Relaxed point defects in TaC8Zr8Sb2Na (P3m1)

Each is one defect in a periodic cell, named by the atoms that it adds and removes. Nearby atoms may have rearranged, and its site needn't be the most stable one. Unless it was free, the lattice is the bulk crystal's, which may come from another functional.

One Na vacancy (C56Na6Sb14Ta7Zr56), relaxed in r2SCAN:
139
Lattice="-8.3462 -2.8912 0 6.6769 -5.7824 0 0 0 31.0505" pbc="T T T"
Ta -3.339 -5.783 -0.001
Ta 0 -5.782 -0.001
Ta 3.338 -5.782 -0.001
Ta -5.007 -2.892 -0.001
Ta -1.669 -2.891 -0.001
Ta 1.669 -2.891 -0.001
Ta 0 0 -0.001
C -1.669 -6.746 1.219
C 1.669 -6.746 1.219
C -6.677 -3.855 1.219
C -3.339 -3.855 1.219
C 0 -3.855 1.219
C 3.339 -3.855 1.219
C -1.669 -0.964 1.219
Zr 0 -7.71 2.625
Zr -5.008 -4.819 2.625
Zr -1.669 -4.819 2.625
Zr 1.669 -4.819 2.625
Zr 5.008 -4.819 2.625
Zr -3.338 -1.927 2.626
Zr 0 -1.928 2.625
C -3.338 -5.782 3.952
C 0 -5.783 3.952
C 3.338 -5.782 3.952
C -5.008 -2.891 3.952
C -1.669 -2.891 3.952
C 1.669 -2.891 3.952
C 0 0 3.952
Zr -1.669 -6.746 5.311
Zr 1.669 -6.746 5.311
Zr -6.677 -3.855 5.311
Zr -3.338 -3.855 5.311
Zr 0 -3.855 5.311
Zr 3.338 -3.855 5.311
Zr -1.669 -0.963 5.311
C 0 -7.71 6.685
C -5.008 -4.819 6.685
C -1.669 -4.819 6.685
C 1.669 -4.819 6.685
C 5.008 -4.819 6.685
C -3.338 -1.927 6.684
C 0 -1.927 6.685
Zr -3.338 -5.783 7.982
Zr -0.001 -5.782 7.982
Zr 3.338 -5.782 7.981
Zr -5.007 -2.892 7.981
Zr -1.669 -2.891 7.981
Zr 1.669 -2.891 7.981
Zr 0.001 0 7.982
C -1.669 -6.746 9.454
C 1.67 -6.746 9.45
C -6.675 -3.855 9.451
C -3.339 -3.854 9.45
C -0.001 -3.854 9.451
C 3.338 -3.856 9.451
C -1.67 -0.964 9.45
Zr 0.003 -7.711 10.632
Zr -5.006 -4.822 10.63
Zr -1.67 -4.815 10.632
Zr 1.665 -4.819 10.63
Zr 5.005 -4.821 10.632
Zr -3.338 -1.927 10.63
Zr 0.002 -1.924 10.63
Sb -1.66 -8.636 12.977
Sb -3.311 -5.81 12.977
Sb -0.038 -5.793 12.977
Sb 3.296 -5.791 12.972
Sb -4.979 -2.924 12.972
Sb -1.655 -2.85 12.972
Sb 1.669 -2.891 12.974
Na 1.524 -6.783 15.537
Na -3.234 -3.962 15.537
Na -0.043 -3.952 15.537
Na -6.74 -3.769 15.537
Na 3.444 -3.843 15.537
Na -1.628 -0.82 15.537
Sb -1.658 -8.635 18.077
Sb -3.31 -5.812 18.077
Sb -0.04 -5.792 18.077
Sb 3.301 -5.793 18.077
Sb -4.98 -2.918 18.077
Sb -1.66 -2.854 18.077
Sb 1.669 -2.891 18.074
Zr -1.669 -6.746 20.424
Zr 1.664 -6.748 20.417
Zr -6.675 -3.855 20.415
Zr -3.335 -3.858 20.417
Zr -0.001 -3.854 20.415
Zr 3.338 -3.856 20.415
Zr -1.668 -0.959 20.417
C 0 -7.712 21.601
C -5.006 -4.819 21.596
C -1.668 -4.817 21.601
C 1.668 -4.82 21.596
C 5.006 -4.818 21.601
C -3.338 -1.927 21.595
C 0 -1.926 21.596
Zr -3.339 -5.783 23.068
Zr 0 -5.782 23.068
Zr 3.338 -5.782 23.066
Zr -5.007 -2.892 23.066
Zr -1.669 -2.891 23.066
Zr 1.669 -2.891 23.066
Zr 0 0 23.068
C -1.669 -6.746 24.364
C 1.669 -6.746 24.364
C -6.677 -3.855 24.363
C -3.338 -3.855 24.364
C 0 -3.855 24.363
C 3.338 -3.855 24.363
C -1.67 -0.964 24.364
Zr 0 -7.71 25.738
Zr -5.008 -4.819 25.737
Zr -1.669 -4.819 25.738
Zr 1.669 -4.819 25.737
Zr 5.008 -4.819 25.738
Zr -3.338 -1.927 25.737
Zr 0 -1.928 25.737
C -3.338 -5.782 27.097
C 0 -5.783 27.097
C 3.338 -5.782 27.096
C -5.008 -2.891 27.096
C -1.669 -2.891 27.096
C 1.669 -2.891 27.097
C 0 0 27.097
Zr -1.669 -6.746 28.423
Zr 1.669 -6.746 28.423
Zr -6.677 -3.855 28.423
Zr -3.339 -3.855 28.423
Zr 0 -3.855 28.423
Zr 3.338 -3.855 28.423
Zr -1.669 -0.964 28.423
C 0 -7.71 29.829
C -5.008 -4.818 29.83
C -1.669 -4.819 29.829
C 1.669 -4.819 29.83
C 5.008 -4.818 29.829
C -3.338 -1.927 29.83
C 0 -1.928 29.83
